Relaxed point defects in TiSi (Pnma)

Each is one defect in a periodic cell, named by the atoms that it adds and removes. Nearby atoms may have rearranged, and its site needn't be the most stable one. Unless it was free, the lattice is the bulk crystal's, which may come from another functional.

One interstitial N atom (NSi24Ti24), relaxed in r2SCAN with the lattice free:
49
Lattice="0.0002 10.8429 0.002 6.5755 -14.4562 4.9925 13.1594 -28.9143 -0.0164" pbc="T T T"
Ti 7.742 -17.012 0.601
Ti 7.75 -13.671 0.602
Ti 7.731 -9.922 0.633
Ti 1.131 4.523 0.636
Si 9.548 -18.947 0.716
Si 9.56 -11.739 0.715
Si 3.023 -0.872 0.697
Ti 1.157 0.903 0.673
Si 2.986 2.715 0.745
Ti 1.149 8.178 0.679
Si 9.734 -15.345 0.769
Si 2.934 -4.503 0.76
Si 12.809 -18.967 1.64
Si 12.862 -26.178 1.767
Si 12.861 -22.574 1.758
Si 6.31 -11.755 1.751
Si 6.306 -8.085 1.755
Ti 4.446 -2.7 1.845
Ti 11.01 -20.755 1.881
Ti 11.044 -17.194 1.905
Ti 11.047 -13.504 1.875
Ti 4.431 -6.307 1.855
Si 6.226 -4.505 1.881
Ti 4.479 0.927 1.85
Ti 15.244 -33.371 3.142
Ti 15.421 -29.798 3.119
Ti 15.256 -26.231 3.132
Ti 8.694 -18.958 3.138
Ti 8.696 -15.332 3.107
Ti 8.696 -11.741 3.134
Si 13.416 -28.04 3.168
Si 13.441 -24.377 3.221
Si 13.403 -20.725 3.167
Si 6.865 -13.534 3.25
Si 6.863 -9.918 3.202
Si 6.866 -6.314 3.253
N 13.789 -29.787 4.208
Ti 18.615 -40.641 4.338
Ti 18.567 -37.021 4.339
Si 16.697 -35.224 4.253
Ti 18.535 -33.425 4.317
Si 16.761 -31.608 4.272
Si 16.772 -27.989 4.267
Ti 11.988 -26.218 4.336
Ti 11.98 -22.54 4.342
Si 10.088 -20.785 4.289
Si 10.096 -17.138 4.281
Si 10.163 -13.527 4.262
Ti 11.849 -18.96 4.429
